Relaxed structures: Fm-3m TiC(100) on R-3m Sb(0001)

5 cells of TiC(100) on 3 of Sb(0001), with [001] along [1-210]; the film is strained by +4.0% and +0.1% in the plane and −0.7% along its normal. The learned potential PET-MAD placed the film on the substrate, for up to three pairs of terminations. DFT then relaxed up to 6 Å on each side of the interface, with the rest of the substrate held and the rest of the film rigid, and the same atoms of each slab alone.

The interface (30 C, 24 Sb and 30 Ti atoms), relaxed in r2SCAN+rVV10:
84
Lattice="4.3296 0 0 -2.1648 11.2488 0 0 0 40.32" pbc="T T F"
Sb 0.001 0.005 7.159
Sb 2.166 3.755 7.159
Sb 0.001 7.504 7.159
Sb 2.168 1.255 8.661
Sb 0.003 5.004 8.661
Sb 2.168 8.754 8.661
Sb 0.005 2.503 10.981
Sb 2.17 6.253 10.981
Sb 0.005 10.002 10.981
Sb 0 0 12.47
Sb 2.165 3.75 12.47
Sb 0 7.499 12.47
Sb 2.165 1.25 14.732
Sb 0 5 14.732
Sb 2.165 8.749 14.732
Sb -0.004 2.491 16.236
Sb 2.162 6.27 16.21
Sb -0.006 9.905 16.336
Sb 0.003 0.003 18.407
Sb 0.006 7.552 18.463
Sb 2.151 3.643 19.089
Sb 2.167 8.793 19.899
Sb 2.163 0.979 20.131
Sb -0.017 4.959 20.593
C -0.008 4.333 22.742
C 2.154 2.15 22.843
C 2.156 6.674 22.811
C -0.011 8.898 22.806
C 2.155 11.162 22.819
Ti -0.008 2.099 22.933
Ti 2.155 4.363 22.915
Ti -0.01 6.723 22.906
Ti 2.156 8.902 22.872
Ti -0.009 11.151 22.897
C 2.155 4.398 24.934
C -0.01 6.643 24.947
C -0.009 2.143 24.959
Ti 2.155 2.13 24.998
Ti -0.011 4.405 24.991
Ti 2.155 6.66 24.976
Ti -0.01 8.914 24.987
C 2.155 8.904 24.96
C -0.009 11.14 24.964
Ti 2.155 11.125 24.992
Ti -0.009 2.143 27.118
C 2.154 2.148 27.106
C -0.01 4.399 27.086
Ti 2.155 4.398 27.116
Ti -0.01 6.649 27.114
C 2.155 6.647 27.101
C -0.01 8.892 27.104
Ti 2.155 8.89 27.115
Ti -0.01 11.145 27.12
C 2.155 11.147 27.109
C -0.01 2.145 29.258
Ti 2.155 2.147 29.251
Ti -0.01 4.397 29.251
C 2.155 4.395 29.258
C -0.01 6.645 29.258
Ti 2.155 6.646 29.251
Ti -0.01 8.896 29.251
C 2.155 8.895 29.258
C -0.01 11.144 29.258
Ti 2.155 11.146 29.251
Ti -0.011 2.147 31.382
C 2.154 2.145 31.395
C -0.011 4.394 31.395
Ti 2.154 4.397 31.382
Ti -0.011 6.646 31.382
C 2.154 6.644 31.395
C -0.011 8.894 31.395
Ti 2.154 8.896 31.382
Ti -0.011 11.146 31.382
C 2.154 11.144 31.395
C -0.01 2.146 33.544
Ti 2.155 2.145 33.451
Ti -0.01 4.394 33.451
C 2.155 4.396 33.544
C -0.01 6.646 33.544
Ti 2.155 6.644 33.451
Ti -0.01 8.894 33.451
C 2.155 8.895 33.544
C -0.01 11.145 33.544
Ti 2.155 11.144 33.451

The strained slab of Fm-3m TiC(100) alone (30 C and 30 Ti atoms), relaxed in r2SCAN+rVV10:
60
Lattice="4.3296 0 0 -2.1648 11.2488 0 0 0 24" pbc="T T F"
C 2.169 1.799 6.636
C 0.005 4.049 6.636
C 2.169 6.299 6.636
C 0.005 8.549 6.636
C 2.169 10.798 6.636
Ti 0.004 1.799 6.729
Ti 2.169 4.048 6.729
Ti 0.004 6.298 6.729
Ti 2.169 8.548 6.729
Ti 0.004 10.798 6.729
C 0.005 1.799 8.778
Ti 2.169 1.799 8.803
Ti 0.005 4.049 8.803
C 2.169 4.049 8.778
C 0.005 6.298 8.778
Ti 2.169 6.299 8.803
Ti 0.004 8.548 8.803
C 2.169 8.548 8.778
C 0.005 10.798 8.778
Ti 2.169 10.798 8.803
Ti 0.005 1.799 10.932
C 2.17 1.799 10.919
C 0.005 4.049 10.919
Ti 2.17 4.049 10.932
Ti 0.005 6.298 10.932
C 2.17 6.298 10.919
C 0.005 8.548 10.919
Ti 2.17 8.548 10.932
Ti 0.005 10.798 10.932
C 2.169 10.798 10.919
C 0.005 1.798 13.077
Ti 2.169 1.8 13.07
Ti 0.005 4.05 13.07
C 2.17 4.048 13.077
C 0.005 6.298 13.077
Ti 2.169 6.299 13.07
Ti 0.005 8.549 13.07
C 2.17 8.547 13.077
C 0.005 10.797 13.077
Ti 2.169 10.799 13.07
Ti 0.004 1.8 15.2
C 2.169 1.798 15.213
C 0.004 4.047 15.213
Ti 2.169 4.05 15.2
Ti 0.004 6.299 15.2
C 2.169 6.297 15.213
C 0.004 8.547 15.213
Ti 2.169 8.549 15.2
Ti 0.004 10.799 15.2
C 2.169 10.796 15.213
Ti 2.17 1.798 17.27
Ti 0.005 4.047 17.27
Ti 2.17 6.297 17.27
Ti 0.005 8.547 17.27
Ti 2.17 10.797 17.27
C 0.005 1.799 17.363
C 2.17 4.049 17.363
C 0.005 6.299 17.363
C 2.17 8.548 17.363
C 0.005 10.798 17.363
